Relaxed structures from a DFT study of a free-standing 0.63 nm diameter [001] nanowire of WSi2 (I4/mmm); 18 atoms per repeat

They can include metastable forms, forms that only their symmetry keeps from distorting, and reference structures, such as a clean host or a free molecule. Many lattices were held, and may come from another functional.

A wire (12 Si and 6 W atoms), relaxed in PBEsol:
18
Lattice="7.8023 0 0 0 16.1 0 0 -8.05 13.943" pbc="T F F"
Si 1.267 3.185 4.647
Si 6.525 3.185 4.647
W 3.896 3.172 4.904
Si 2.548 5.032 5.924
Si 5.244 5.032 5.925
W 7.798 4.888 6.096
W 7.798 1.779 6.25
Si 2.54 1.608 6.396
Si 5.253 1.608 6.396
W 3.897 3.531 7.533
Si 1.287 3.354 7.655
Si 6.505 3.354 7.655
W 3.896 6.055 7.803
Si 1.265 6.337 7.786
Si 6.527 6.337 7.786
W 7.798 4.776 9.227
Si 2.504 4.609 9.429
Si 5.288 4.609 9.429

A wire (12 Si and 6 W atoms), relaxed in PBEsol:
18
Lattice="7.8023 0 0 0 16.1 0 0 -8.05 13.943" pbc="T F F"
Si 1.302 3.299 4.614
Si 6.501 3.299 4.614
W 3.901 3.215 4.774
Si 2.6 1.668 6.245
Si 5.203 1.668 6.245
W 0 1.827 6.161
W 0 4.792 6.204
Si 2.61 4.816 6.181
Si 5.192 4.816 6.181
W 3.901 3.258 7.739
Si 1.302 6.382 7.698
Si 6.501 6.382 7.698
Si 1.291 3.234 7.762
Si 6.512 3.234 7.762
W 3.901 6.223 7.782
W 0 4.835 9.169
Si 2.599 4.751 9.329
Si 5.203 4.751 9.329

A wire (12 Si and 6 W atoms), relaxed in r2SCAN:
18
Lattice="7.8023 0 0 0 16.1 0 0 -8.05 13.943" pbc="T F F"
Si 1.275 3.174 4.62
Si 6.517 3.174 4.62
W 3.896 3.195 4.74
Si 2.573 4.86 6.008
Si 5.219 4.86 6.008
W 7.798 4.866 6.09
Si 2.587 1.756 6.293
Si 5.206 1.756 6.293
W 7.798 1.809 6.253
Si 1.246 3.364 7.704
Si 6.546 3.364 7.704
Si 1.298 6.395 7.66
Si 6.495 6.395 7.659
W 3.896 3.497 7.787
W 3.896 5.968 7.852
W 7.797 4.945 9.195
Si 2.398 4.537 9.5
Si 5.395 4.536 9.501
